Relaxed structures from a DFT study of these cases:
- HfCl4 adsorbed on a full inhibitor layer of bis(dimethylamino)dimethylsilane (bound by SiMe2(NMe2)2 + 2 H* → SiC4H13N* + C2H7N; 2.0 per nm²) on amorphous WO3 with 4.1 OH per nm² (a model of tungsten's native oxide)
- the reaction [C4H12NSi]H* + HfCl4 → [C4H12NSi]HfCl3* + HCl at a full inhibitor layer of bis(dimethylamino)dimethylsilane (bound by SiMe2(NMe2)2 + 2 H* → SiC4H13N* + C2H7N; 2.0 per nm²) on amorphous WO3 with 4.1 OH per nm² (a model of tungsten's native oxide)
- HfCl4 adsorbed on a full inhibitor layer of bis(dimethylamino)dimethylsilane (bound by SiMe2(NMe2)2 + 2 H* → SiC4H13N* + C2H7N; 2.0 per nm²), less one molecule per cell, on amorphous WO3 with 4.1 OH per nm² (a model of tungsten's native oxide)
- the reaction O-H* + HfCl4 → O-HfCl3* + HCl at a full inhibitor layer of bis(dimethylamino)dimethylsilane (bound by SiMe2(NMe2)2 + 2 H* → SiC4H13N* + C2H7N; 2.0 per nm²), less one molecule per cell, on amorphous WO3 with 4.1 OH per nm² (a model of tungsten's native oxide)
- the reaction O-[C4H13NSi]* + HfCl4 → O-HfCl3* + [C4H13NSi]Cl at a full inhibitor layer of bis(dimethylamino)dimethylsilane (bound by SiMe2(NMe2)2 + 2 H* → SiC4H13N* + C2H7N; 2.0 per nm²), less one molecule per cell, on amorphous WO3 with 4.1 OH per nm² (a model of tungsten's native oxide)

They can include metastable forms and reference structures, such as a clean host or a free molecule. Learned potentials proposed many of the starting structures, and made any amorphous part.

A slab (C12Cl4H39HfN3O75Si3W24), relaxed in r2SCAN+rVV10 with the first 41 atoms held:
161
Lattice="13 0 0 -6.5 11.2583 0 0 0 32.5" pbc="T T F"
O 9.265 6.312 6
O 4.03 7.802 6.834
O 5.083 1.396 6.901
O 6.802 7.093 6.996
W 8.525 6.497 7.505
O 9.619 2.319 7.848
W 5.19 7.299 7.954
O -4.59 11.031 8.09
O 8.461 4.839 8.161
O -3.351 7.589 8.39
W 5.209 1.922 8.495
O -0.436 8.037 8.541
O 4.078 3.421 8.591
O 6.772 2.964 8.651
O 0 2.267 8.779
O 4.562 5.848 8.786
O 1.914 5.646 9.039
W 8.707 3.062 9.056
O 5.324 8.605 9.173
O 6.236 0.538 9.312
O -2.498 9.727 9.434
O 3.776 1.086 9.534
O 7.17 6.813 9.628
W -1.751 8.041 9.59
W 3.143 4.679 9.686
W -3.952 10.958 9.659
O -5.116 9.355 10.006
O -2.032 6.262 10.066
O 8.383 1.628 10.191
O 9.856 3.882 10.182
O 2.038 3.284 10.321
W 0.402 2.379 10.408
O 1.269 0.734 10.642
W 6.707 8.163 10.662
O -0.513 4.042 10.75
W 7.045 0.512 11.014
O 11.819 1.503 11.228
O 2.555 7.682 11.188
O 1.342 10.29 11.179
O 3.686 5.254 11.291
O -0.996 8.367 11.286
O 5.69 9.846 11.273
W -1.921 4.957 11.41
O 5.265 7.317 11.618
O 5.372 0.135 11.76
O -3.505 10.297 11.823
O 9.179 5.686 11.978
O 7.713 7.903 12.237
W 5.144 11.23 12.202
O 7.172 1.752 12.449
W 3.577 7.049 12.386
O -1.049 6.099 12.465
O 10.596 3.721 12.735
O 3.49 10.959 12.688
O 3.192 1.504 12.792
O 0.572 2.792 12.794
W -2.556 11.244 12.973
W 8.714 6.74 13.316
O -2.792 7.703 13.348
W -0.777 8.1 13.329
O 1 8.807 13.293
O 2.179 6.147 13.464
O 3.607 8.475 13.557
O 6.175 11.182 13.637
O -1.423 9.686 13.832
O 4.503 5.838 13.993
O 7.205 5.934 14.078
O 7.975 0.105 14.291
O 5.345 0.947 14.264
W 6.827 1.95 14.295
O 6.074 3.523 14.341
O 2.648 3.561 14.279
W 2.28 9.781 14.268
O 8.658 2.845 14.365
W 0.782 3.208 14.483
O 10.977 1.754 14.616
W 10.218 3.683 14.607
O 9.673 5.411 14.554
O -3.669 10.767 14.708
O -0.867 4.026 14.753
O -0.577 7.283 14.823
W 2.854 5.322 15.008
O -4.671 8.122 15.068
O 4.023 10.443 15.304
O 0.573 1.703 15.417
W 5.944 5.52 15.446
W 11.794 0.456 15.539
H 3.674 1.611 15.826
O 1.241 4.743 15.763
O 1.808 9.194 15.809
W -4.597 9.706 15.789
O 6.754 10.315 16.016
O 4.275 4.682 16.101
O 7.101 1.741 16.2
O 2.797 6.823 16.179
O 5.82 7.076 16.179
H -1.618 10.715 16.309
O 10.16 3.529 16.511
H 9.307 6.184 16.536
O 6.872 4.624 16.654
H 3.92 9.254 16.803
H -0.031 10.179 16.765
C 3.498 1.854 16.87
H 2.726 2.618 16.945
H 4.999 3.193 16.861
C -0.89 10.758 17.117
O 11.559 0.912 17.175
H -1.028 5.808 17.22
H 0.223 7.733 17.279
H 3.178 0.98 17.43
Si 6.207 1.209 17.424
N 4.752 2.391 17.467
O -3.874 9.582 17.46
C 9.037 6.366 17.573
H 8.062 6.852 17.606
H 8.151 4.591 17.734
Si 2.609 7.447 17.66
H 2.122 10.397 17.711
N 3.688 8.993 17.775
Si 10.466 4.035 18.012
H -1.28 10.255 18.003
H -0.173 4.535 18.068
C -1.08 5.144 18.085
H -3.206 6.972 18.06
C 0.876 7.836 18.147
H 5.532 8.004 18.078
N 8.928 5.053 18.274
C 2.97 10.168 18.347
H 5.54 9.752 18.43
H 3.657 11.011 18.373
C 4.973 8.825 18.515
H 0.734 8.835 18.552
H 3.625 3.676 18.669
H 4.344 5.966 18.676
C 4.461 2.995 18.794
C 3.343 6.313 18.931
H 0.557 7.133 18.915
H 2.678 5.448 18.998
H -1.083 5.741 18.999
Cl 1.026 0.406 19.061
H 7.916 0.782 19.109
C 7.039 1.427 19.06
H 5.33 3.552 19.135
H 11.4 2.162 19.22
H 7.372 2.454 19.21
H 9.645 2.082 19.316
C 10.495 2.76 19.341
H 2.638 9.92 19.356
H 4.199 2.218 19.507
Hf -3.919 9.888 19.486
H 4.755 8.637 19.563
C 8.473 5.244 19.671
H 7.516 5.765 19.661
Cl -2.112 8.313 19.791
H 6.379 1.147 19.883
H 3.362 6.772 19.923
H 8.366 4.279 20.162
H 9.197 5.855 20.21
H 10.532 3.241 20.322
Cl 7.536 8.566 20.643
Cl 3.836 0.116 20.849

A slab (C12H39N3O75Si3W24), relaxed in r2SCAN+rVV10 with the first 41 atoms held:
156
Lattice="13 0 0 -6.5 11.2583 0 0 0 27.5" pbc="T T F"
O 9.265 6.312 6
O 4.03 7.802 6.834
O 5.083 1.396 6.901
O 6.802 7.093 6.995
W 8.525 6.497 7.505
O 9.619 2.319 7.848
W 5.19 7.299 7.954
O -4.59 11.031 8.09
O 8.461 4.839 8.161
O -3.351 7.589 8.39
W 5.209 1.922 8.495
O -0.436 8.037 8.541
O 4.078 3.421 8.591
O 6.772 2.964 8.651
O 0 2.267 8.779
O 4.562 5.848 8.786
O 1.914 5.646 9.039
W 8.707 3.062 9.056
O 5.324 8.605 9.173
O 6.236 0.538 9.312
O -2.498 9.727 9.434
O 3.776 1.086 9.534
O 7.17 6.813 9.628
W -1.751 8.041 9.59
W 3.143 4.679 9.686
W -3.952 10.958 9.659
O -5.116 9.355 10.006
O -2.032 6.262 10.066
O 8.383 1.628 10.191
O 9.856 3.882 10.182
O 2.038 3.284 10.321
W 0.402 2.379 10.407
O 1.269 0.734 10.642
W 6.707 8.163 10.662
O -0.513 4.042 10.75
W 7.045 0.512 11.014
O 11.819 1.503 11.228
O 2.555 7.682 11.188
O 1.342 10.29 11.179
O 3.686 5.254 11.291
O -0.996 8.367 11.286
O 5.694 9.853 11.317
W -1.922 4.968 11.412
O 5.265 7.316 11.625
O 5.389 0.136 11.764
O -3.507 10.338 11.785
O 9.213 5.7 11.986
O 7.743 7.899 12.202
W 5.136 11.242 12.234
W 3.575 7.039 12.384
O 7.188 1.729 12.486
O -1.042 6.093 12.466
O 3.243 1.603 12.62
O 10.582 3.714 12.744
O 3.48 10.96 12.734
W 3.901 0.068 12.938
O 0.607 2.835 12.862
W 8.709 6.75 13.329
W -0.793 8.137 13.312
O 1.008 8.834 13.259
O -2.766 7.684 13.387
O 2.232 6.065 13.466
O 3.608 8.457 13.567
O 6.152 11.216 13.676
O -1.43 9.72 13.792
O 4.547 5.809 13.989
O 7.173 5.933 13.997
O 5.289 0.99 14.262
W 6.829 1.911 14.324
W 2.272 9.761 14.26
O 7.934 0.076 14.361
O 8.661 2.78 14.419
O 2.707 3.458 14.405
O 6.147 3.516 14.401
O -3.747 10.862 14.548
W 0.763 3.244 14.558
W 10.203 3.661 14.592
O 9.614 5.385 14.57
O 10.984 1.769 14.658
O -0.882 4.064 14.779
O -0.506 7.341 14.808
O 8.236 8.12 14.931
W 2.978 5.226 14.981
O 3.986 10.469 15.359
O 0.515 1.755 15.51
W 6.046 5.506 15.474
W 11.757 0.469 15.637
W -4.698 9.751 15.614
O 1.271 4.791 15.733
O 1.832 9.092 15.782
H -1.557 10.515 15.964
H 3.286 1.179 16.093
O 4.425 4.604 16.117
O 6.666 10.376 16.079
O 2.931 6.721 16.182
O 5.816 7.071 16.167
O 7.026 1.679 16.272
H -1.724 6.17 16.345
O 10.19 3.563 16.509
H -2.813 7.558 16.468
O 7.206 4.806 16.593
H 4.742 2.894 16.658
H -0.088 9.963 16.709
H 3.886 9.215 16.777
H 8.86 5.669 16.915
C -0.993 10.551 16.893
C -2.352 6.746 17.02
C 3.27 1.569 17.106
H 0.339 7.581 17.104
O -3.879 9.595 17.118
H 2.503 2.34 17.181
Si 6.058 0.98 17.342
O 11.472 0.951 17.267
N 4.595 2.178 17.4
N 9.59 5.885 17.623
Si 2.677 7.343 17.636
H -1.574 10.068 17.678
H 2.033 10.227 17.719
H 3.067 0.765 17.812
H -0.335 4.729 17.801
H -1.747 7.153 17.828
N 3.685 8.935 17.754
Si 10.275 4.191 17.971
C 0.894 7.616 18.043
H 5.583 8.045 17.99
C 2.909 10.064 18.336
H 3.535 10.956 18.334
H 8.615 7.583 18.393
H 5.511 9.784 18.357
H 0.669 8.557 18.543
C 4.996 8.83 18.459
C 4.521 2.979 18.645
H 3.689 3.669 18.55
C -0.992 4.345 18.586
H 8.102 3.459 18.678
C 8.883 6.58 18.726
H 0.559 6.801 18.688
H -0.655 3.334 18.835
H 5.441 3.55 18.76
H 4.438 5.977 18.767
H 7.987 6.016 18.976
C 3.418 6.295 18.983
H 7.637 0.413 19.119
C 6.689 0.95 19.095
C 9.092 3.396 19.135
H 2.787 5.409 19.085
H 9.358 2.342 19.236
H 2.62 9.803 19.356
H 4.37 2.322 19.499
H -0.9 4.967 19.48
H 4.814 8.62 19.511
H 6.857 1.917 19.56
H -3.458 6.652 19.592
H 5.984 0.386 19.713
H 3.399 6.807 19.95
H 9.073 3.847 20.128

A slab (C12H39N3O75Si3W24), relaxed in r2SCAN+rVV10 with the first 41 atoms held:
156
Lattice="13 0 0 -6.5 11.2583 0 0 0 27.5" pbc="T T F"
O 9.265 6.312 6
O 4.03 7.802 6.834
O 5.083 1.396 6.901
O 6.802 7.093 6.995
W 8.525 6.497 7.505
O 9.619 2.319 7.848
W 5.19 7.299 7.954
O -4.59 11.031 8.09
O 8.461 4.839 8.161
O -3.351 7.589 8.39
W 5.209 1.922 8.495
O -0.436 8.037 8.541
O 4.078 3.421 8.591
O 6.772 2.964 8.651
O 0 2.267 8.779
O 4.562 5.848 8.786
O 1.914 5.646 9.039
W 8.707 3.062 9.056
O 5.324 8.605 9.173
O 6.236 0.538 9.312
O -2.498 9.727 9.434
O 3.776 1.086 9.534
O 7.17 6.813 9.628
W -1.751 8.041 9.59
W 3.143 4.679 9.686
W -3.952 10.958 9.659
O -5.116 9.355 10.006
O -2.032 6.262 10.066
O 8.383 1.628 10.191
O 9.856 3.882 10.182
O 2.038 3.284 10.321
W 0.402 2.379 10.407
O 1.269 0.734 10.642
W 6.707 8.163 10.662
O -0.513 4.042 10.75
W 7.045 0.512 11.014
O 11.819 1.503 11.228
O 2.555 7.682 11.188
O 1.342 10.29 11.179
O 3.686 5.254 11.291
O -0.996 8.367 11.286
O 5.696 9.839 11.321
W -1.926 4.962 11.424
O 5.254 7.319 11.632
O 5.412 0.143 11.779
O -3.495 10.369 11.792
O 9.186 5.706 12.006
O 7.721 7.893 12.214
W 5.125 11.24 12.22
O -1.039 6.09 12.447
W 3.571 7.046 12.391
O 3.295 1.668 12.526
O 7.269 1.713 12.508
O 3.466 10.996 12.7
O 0.627 2.743 12.803
O 10.554 3.734 12.782
W 3.894 0.132 12.93
W 8.756 6.795 13.344
O -2.755 7.738 13.291
W -0.748 8.226 13.282
O 1.01 8.911 13.284
O 2.221 6.064 13.468
O 3.564 8.45 13.597
O 6.11 11.248 13.684
O -1.447 9.757 13.837
O 4.539 5.793 13.986
O 7.175 6.064 14.147
O 5.318 1.048 14.207
W 6.881 1.892 14.322
O 6.234 3.572 14.337
O 2.703 3.408 14.393
W 2.309 9.787 14.376
O 7.963 0.13 14.457
W 0.799 3.191 14.487
O -3.75 11.035 14.525
O 8.693 2.852 14.561
O 9.656 5.462 14.56
W 10.244 3.725 14.655
O -0.825 4.073 14.685
O -0.543 7.313 14.732
O 10.972 1.826 14.804
O -4.661 8.229 14.936
W 2.968 5.216 14.973
O 3.987 10.477 15.3
W 6.067 5.288 15.421
O 0.509 1.752 15.51
O 1.245 4.797 15.641
W -4.599 9.861 15.616
W 11.766 0.456 15.67
O 1.772 9.074 15.824
H 4.064 1.588 16.038
O 4.446 4.445 16.044
H -0.817 5.983 16.119
O 6.733 10.394 16.094
O 6.922 1.762 16.24
O 3.01 6.553 16.295
O 5.564 6.88 16.353
H -1.902 7.952 16.505
O 10.412 3.848 16.579
O 7.152 4.7 16.622
H -3.109 6.654 16.655
H -1.046 10.477 17.042
C 3.738 1.647 17.074
H 2.85 2.277 17.133
N -1.109 6.1 17.108
C -2.218 7.098 17.097
O -3.691 9.758 17.072
O 11.453 0.829 17.314
Si 4.226 7.043 17.328
H 0.355 7.601 17.258
H 3.945 9.528 17.339
H 3.52 0.655 17.464
H 4.942 3.209 17.49
H 0.615 3.561 17.536
Si 6.462 1.355 17.708
H 0.913 5.99 17.71
H 6.741 8.471 17.662
Si -1.683 4.46 17.77
C 0.083 6.685 17.784
H 0.532 10.275 17.787
N 4.821 2.265 17.896
C -0.415 10.816 17.867
C 3.72 8.69 17.993
H -2.42 7.41 18.119
H 2.633 8.662 18.108
C -0.173 3.53 18.287
H 7.575 6.455 18.351
H -0.443 2.489 18.469
H 8.602 1.709 18.745
H 3.495 5.131 18.727
H 5.267 5.24 18.678
C 4.343 5.819 18.743
N 6.672 8.302 18.658
H -0.167 6.897 18.824
H -0.895 10.539 18.808
H 7.621 3.165 18.864
H 9.284 5.217 18.944
C 7.596 2.078 18.971
H 4.188 8.854 18.961
H 6.151 10.302 18.971
C 7.629 7.291 19.051
H -4.336 7.666 19.079
H 0.21 3.965 19.215
C -2.746 4.823 19.242
C 4.388 2.386 19.31
H 3.409 2.861 19.349
H -5.145 9.945 19.337
C 6.826 9.55 19.382
H 4.317 1.387 19.74
H 4.347 6.343 19.701
H 10.088 3.889 19.784
H 5.105 2.983 19.868
H -2.276 5.526 19.934
H 7.358 1.81 20.001
H 7.386 6.919 20.053
H 6.57 9.393 20.435

A slab (C12Cl3H38HfN3O75Si3W24), relaxed in r2SCAN+rVV10 with the first 41 atoms held:
159
Lattice="13 0 0 -6.5 11.2583 0 0 0 32.5" pbc="T T F"
O 9.265 6.312 6
O 4.03 7.802 6.834
O 5.083 1.396 6.901
O 6.802 7.093 6.996
W 8.525 6.497 7.505
O 9.619 2.319 7.848
W 5.19 7.299 7.954
O -4.59 11.031 8.09
O 8.461 4.839 8.161
O -3.351 7.589 8.39
W 5.209 1.922 8.495
O -0.436 8.037 8.541
O 4.078 3.421 8.591
O 6.772 2.964 8.651
O 0 2.267 8.779
O 4.562 5.848 8.786
O 1.914 5.646 9.039
W 8.707 3.062 9.056
O 5.324 8.605 9.173
O 6.236 0.538 9.312
O -2.498 9.727 9.434
O 3.776 1.086 9.534
O 7.17 6.813 9.628
W -1.751 8.041 9.59
W 3.143 4.679 9.686
W -3.952 10.958 9.659
O -5.116 9.355 10.006
O -2.032 6.262 10.066
O 8.383 1.628 10.191
O 9.856 3.882 10.182
O 2.038 3.284 10.321
W 0.402 2.379 10.408
O 1.269 0.734 10.642
W 6.707 8.163 10.662
O -0.513 4.042 10.75
W 7.045 0.512 11.014
O 11.819 1.503 11.228
O 2.555 7.682 11.188
O 1.342 10.29 11.179
O 3.686 5.254 11.291
O -0.996 8.367 11.286
O 5.698 9.837 11.33
W -1.924 4.963 11.426
O 5.253 7.318 11.632
O 5.408 0.145 11.777
O -3.497 10.363 11.791
O 9.191 5.708 11.998
O 7.718 7.895 12.213
W 5.12 11.242 12.22
O -1.035 6.093 12.446
W 3.571 7.046 12.392
O 3.287 1.657 12.546
O 7.27 1.705 12.509
O 3.46 11 12.699
O 0.613 2.764 12.832
O 10.565 3.741 12.787
W 3.894 0.118 12.933
W 8.759 6.795 13.336
O -2.754 7.745 13.286
W -0.749 8.219 13.281
O 1.012 8.905 13.289
O 2.221 6.071 13.479
O 3.57 8.454 13.596
O 12.601 0.011 13.685
O -1.442 9.754 13.836
O 4.537 5.794 13.986
O 7.182 6.032 14.114
O 5.319 1.03 14.215
W 6.88 1.877 14.323
O 6.214 3.553 14.322
O 2.698 3.425 14.395
W 2.309 9.781 14.375
O 7.958 0.123 14.457
O 8.683 2.865 14.541
W 0.79 3.208 14.515
O -3.751 11.009 14.528
O 9.66 5.477 14.554
W 10.234 3.734 14.661
O -0.833 4.089 14.719
O -0.552 7.308 14.734
O 10.964 1.844 14.821
O -4.676 8.212 14.928
W 2.971 5.223 14.982
O 3.983 10.491 15.291
W 6.088 5.258 15.398
O 0.502 1.762 15.529
W -4.624 9.844 15.608
W 11.758 0.467 15.677
O 1.254 4.81 15.671
O 1.8 9.075 15.837
H 4.039 1.598 16.049
O 4.45 4.456 16.047
H -0.886 6.012 16.133
O 6.713 10.393 16.077
O 6.934 1.769 16.238
O 3.027 6.587 16.3
O 5.627 6.862 16.331
H -1.907 8.019 16.499
O 10.353 3.87 16.581
O 7.174 4.67 16.596
H -3.154 6.757 16.616
H -1.055 10.483 16.909
C 3.73 1.653 17.091
N -1.184 6.146 17.118
C -2.264 7.176 17.084
O -3.745 9.749 17.083
H 2.853 2.296 17.169
H 3.792 9.456 17.181
O 11.452 0.827 17.325
Si 4.285 7.03 17.278
H 0.317 7.61 17.281
H 3.505 0.66 17.475
H 4.968 3.192 17.507
H 0.447 3.554 17.629
Si 6.46 1.311 17.69
H 0.829 5.984 17.734
H 0.487 10.219 17.708
Si -1.813 4.534 17.797
C 0.018 6.702 17.804
C -0.452 10.778 17.772
N 4.835 2.247 17.903
C 4.065 8.733 17.943
H -2.481 7.498 18.1
C -0.341 3.585 18.381
H 4.984 9.073 18.423
H -5.756 10.764 18.482
H -0.649 2.559 18.595
H 7.746 8.309 18.583
H 8.602 1.599 18.745
H 3.608 5.088 18.665
H 5.366 5.312 18.71
C 4.404 5.833 18.721
H 3.274 8.718 18.699
H -0.973 10.472 18.682
H 9.095 5.353 18.789
H -0.235 6.921 18.841
H 7.64 3.063 18.908
C 7.6 1.973 18.978
C 10.039 4.969 19.182
C 4.426 2.355 19.326
H 0.059 4.036 19.293
H 3.442 2.819 19.389
C -5.884 10.765 19.568
H 4.311 6.349 19.68
C 7.569 8.362 19.663
H 4.373 1.355 19.754
H 9.822 4.067 19.759
H 6.046 10.652 19.777
H 5.148 2.953 19.877
H -2.53 5.704 19.866
H 6.531 8.087 19.882
H 0.941 0.47 19.961
H 7.352 1.676 19.998
H 8.209 7.6 20.132
N -5.117 9.692 20.177
Cl -1.837 8.58 20.742
Hf -3.785 9.573 21.602
Cl 3.134 0.49 22.318
Cl -4.688 8.222 23.275

A slab (C12H39N3O75Si3W24), relaxed in r2SCAN+rVV10 with the first 41 atoms held:
156
Lattice="13 0 0 -6.5 11.2583 0 0 0 27.5" pbc="T T F"
O 9.265 6.312 6
O 4.03 7.802 6.834
O 5.083 1.396 6.901
O 6.802 7.093 6.995
W 8.525 6.497 7.505
O 9.619 2.319 7.848
W 5.19 7.299 7.954
O -4.59 11.031 8.09
O 8.461 4.839 8.161
O -3.351 7.589 8.39
W 5.209 1.922 8.495
O -0.436 8.037 8.541
O 4.078 3.421 8.591
O 6.772 2.964 8.651
O 0 2.267 8.779
O 4.562 5.848 8.786
O 1.914 5.646 9.039
W 8.707 3.062 9.056
O 5.324 8.605 9.173
O 6.236 0.538 9.312
O -2.498 9.727 9.434
O 3.776 1.086 9.534
O 7.17 6.813 9.628
W -1.751 8.041 9.59
W 3.143 4.679 9.686
W -3.952 10.958 9.659
O -5.116 9.355 10.006
O -2.032 6.262 10.066
O 8.383 1.628 10.191
O 9.856 3.882 10.182
O 2.038 3.284 10.321
W 0.402 2.379 10.407
O 1.269 0.734 10.642
W 6.707 8.163 10.662
O -0.513 4.042 10.75
W 7.045 0.512 11.014
O 11.819 1.503 11.228
O 2.555 7.682 11.188
O 1.342 10.29 11.179
O 3.686 5.254 11.291
O -0.996 8.367 11.286
O 5.697 9.837 11.326
W -1.924 4.964 11.425
O 5.253 7.318 11.633
O 5.409 0.145 11.776
O -3.495 10.361 11.786
O 9.196 5.712 11.996
O 7.722 7.894 12.211
W 5.122 11.241 12.219
O -1.033 6.092 12.445
W 3.571 7.046 12.391
O 3.285 1.655 12.547
O 7.27 1.704 12.511
O 3.462 10.998 12.7
O 0.618 2.766 12.823
O 10.56 3.738 12.784
W 3.892 0.116 12.932
W 8.761 6.795 13.338
O -2.751 7.742 13.289
W -0.744 8.22 13.281
O 1.016 8.906 13.295
O 2.22 6.077 13.483
O 3.571 8.453 13.597
O 12.607 0.006 13.68
O -1.44 9.754 13.834
O 4.536 5.789 13.984
O 7.182 6.025 14.107
O 5.318 1.027 14.212
W 6.88 1.871 14.324
O 6.214 3.547 14.328
O 2.7 3.43 14.395
W 2.316 9.783 14.38
O 7.962 0.125 14.464
W 0.791 3.212 14.506
O -3.759 11.001 14.519
O 8.683 2.856 14.551
O 9.659 5.47 14.553
W 10.235 3.727 14.655
O -0.831 4.093 14.71
O -0.544 7.308 14.733
O 10.97 1.841 14.806
O -4.68 8.208 14.927
W 2.972 5.228 14.985
O 3.987 10.493 15.291
W 6.091 5.258 15.395
O 0.505 1.768 15.521
W -4.621 9.84 15.612
W 11.766 0.469 15.675
O 1.257 4.81 15.673
O 1.802 9.078 15.842
H 4.037 1.584 16.024
O 4.451 4.457 16.051
H -0.873 6.003 16.124
O 6.72 10.403 16.085
O 6.917 1.756 16.245
O 3.033 6.589 16.307
O 5.629 6.869 16.312
H -1.906 8.004 16.489
O 10.367 3.86 16.576
O 7.174 4.674 16.597
H -3.147 6.737 16.618
H -1.077 10.478 17.017
C 3.711 1.645 17.06
H 2.825 2.278 17.118
N -1.171 6.136 17.109
C -2.255 7.161 17.077
O -3.708 9.748 17.063
H 3.815 9.473 17.189
O 11.442 0.843 17.315
Si 4.298 7.04 17.274
H 0.326 7.607 17.263
H 3.49 0.654 17.451
H 4.921 3.204 17.469
H 0.479 3.562 17.613
Si 6.435 1.346 17.705
H 0.844 5.985 17.726
Si -1.79 4.518 17.787
C 0.029 6.7 17.79
H 0.492 10.26 17.777
N 4.796 2.262 17.881
C 4.072 8.741 17.946
C -0.453 10.808 17.851
H -2.471 7.482 18.093
C -0.311 3.578 18.365
H 7.15 8.067 18.376
H 4.982 9.072 18.453
H -0.605 2.547 18.573
H 5.351 5.261 18.65
H 3.58 5.175 18.747
C 4.436 5.854 18.724
H 3.264 8.717 18.684
H 6.865 10.564 18.678
H 8.565 1.689 18.765
H 9.132 5.359 18.804
H -0.223 6.922 18.828
H -0.946 10.528 18.785
H 7.586 3.146 18.877
C 7.558 2.059 18.982
C 10.07 4.947 19.181
C 4.358 2.393 19.293
H 3.38 2.872 19.325
H 0.085 4.028 19.28
H -4.373 8.114 19.339
C 7.539 8.042 19.408
H -4.631 10.588 19.606
H 4.28 1.398 19.73
H 9.838 4.036 19.738
H 4.462 6.392 19.675
C -5.71 10.43 19.684
H 7.288 7.075 19.849
H 5.076 2.99 19.85
H -2.49 5.658 19.884
H 7.308 1.791 20.009
N 7.05 9.114 20.261
H -6.125 11.198 20.339
H 6.056 8.994 20.414

A slab (C8Cl4H28HfN2O75Si2W24), relaxed in r2SCAN+rVV10 with the first 41 atoms held:
144
Lattice="13 0 0 -6.5 11.2583 0 0 0 27.5" pbc="T T F"
O 9.265 6.312 6
O 4.03 7.802 6.834
O 5.083 1.396 6.901
O 6.802 7.093 6.995
W 8.525 6.497 7.505
O 9.619 2.319 7.848
W 5.19 7.299 7.954
O -4.59 11.031 8.09
O 8.461 4.839 8.161
O -3.351 7.589 8.39
W 5.209 1.922 8.495
O -0.436 8.037 8.541
O 4.078 3.421 8.591
O 6.772 2.964 8.651
O 0 2.267 8.779
O 4.562 5.848 8.786
O 1.914 5.646 9.039
W 8.707 3.062 9.056
O 5.324 8.605 9.173
O 6.236 0.538 9.312
O -2.498 9.727 9.434
O 3.776 1.086 9.534
O 7.17 6.813 9.628
W -1.751 8.041 9.59
W 3.143 4.679 9.686
W -3.952 10.958 9.659
O -5.116 9.355 10.006
O -2.032 6.262 10.066
O 8.383 1.628 10.191
O 9.856 3.882 10.182
O 2.038 3.284 10.321
W 0.402 2.379 10.407
O 1.269 0.734 10.642
W 6.707 8.163 10.662
O -0.513 4.042 10.75
W 7.045 0.512 11.014
O 11.819 1.503 11.228
O 2.555 7.682 11.188
O 1.342 10.29 11.179
O 3.686 5.254 11.291
O -0.996 8.367 11.286
O 5.677 9.829 11.332
W -1.928 4.961 11.434
O 5.282 7.285 11.623
O 5.39 0.152 11.763
O -3.5 10.361 11.778
O 9.228 5.748 11.988
O 7.751 7.915 12.202
W 5.097 11.238 12.219
O -1.013 6.095 12.442
W 3.588 7.048 12.365
O 3.263 1.645 12.62
O 7.262 1.634 12.558
O 3.437 10.985 12.721
O 10.568 3.749 12.79
W 3.89 0.097 12.942
O 0.619 2.796 12.854
O 1.05 8.857 13.244
W 8.774 6.814 13.342
W -0.704 8.172 13.267
O -2.709 7.716 13.364
O 2.327 6.064 13.48
O 3.632 8.454 13.563
O 12.585 0.009 13.666
O -1.389 9.708 13.803
O 4.613 5.71 13.944
O 7.187 5.992 14.013
O 5.288 0.957 14.244
W 6.828 1.831 14.379
O 6.141 3.485 14.374
W 2.338 9.748 14.356
O 7.922 0.026 14.519
O 8.634 2.817 14.51
W 0.714 3.258 14.521
O 9.626 5.44 14.549
O -3.758 10.934 14.512
O 2.626 3.45 14.645
W 10.168 3.687 14.672
O -0.43 7.243 14.733
O 10.942 1.825 14.758
O -0.878 4.128 14.755
O -4.723 8.192 14.929
W 3.173 5.217 14.988
H 0.598 5.857 15.192
O 3.951 10.464 15.32
W 6.248 5.265 15.421
O 0.428 1.819 15.518
O 1.175 5.1 15.474
W -4.662 9.831 15.628
W 11.713 0.461 15.696
O 1.843 8.87 15.752
O 4.505 4.528 16.108
O 6.696 10.473 16.073
H -1.173 5.982 16.226
O 3.151 6.7 16.235
H 2.518 7.472 16.159
O 6.91 1.709 16.27
H 4.163 1.9 16.314
O 7.466 4.621 16.428
O 5.773 6.729 16.376
H -2.289 7.907 16.548
O 10.292 3.784 16.565
H -3.467 6.582 16.751
H -1.048 10.411 16.878
O -3.745 9.765 17.067
N -1.448 6.105 17.209
C -2.587 7.068 17.169
O 11.337 0.903 17.295
C 3.892 1.785 17.362
H -0.04 7.666 17.394
H 3.597 0.756 17.564
H 3.083 2.471 17.608
H 0.336 3.527 17.627
H 0.544 10.045 17.561
C -0.373 10.625 17.711
Si 6.597 1.145 17.752
Si -1.964 4.436 17.864
H 0.586 6.064 17.856
C -0.275 6.728 17.896
Hf 4.542 6.769 18.034
H 5.28 3.122 18.098
N 5.066 2.118 18.225
H -2.799 7.416 18.177
C -0.431 3.576 18.4
H 8.879 1.328 18.519
H -0.839 10.279 18.636
H -0.684 2.554 18.688
Cl 2.86 8.382 18.709
Cl 2.862 5.051 18.784
Cl 6.086 8.436 18.812
C 7.914 1.644 18.929
H 8.885 5.101 18.893
H -0.537 6.922 18.935
H 7.923 2.731 19.029
C 9.867 4.777 19.243
Cl 6.021 5.16 19.167
H 0.009 4.087 19.26
C 4.706 1.971 19.666
H 9.739 3.871 19.838
H 4.456 0.93 19.861
H 7.806 1.191 19.916
H 3.852 2.614 19.872
H -2.732 5.542 19.913
H 5.546 2.287 20.278
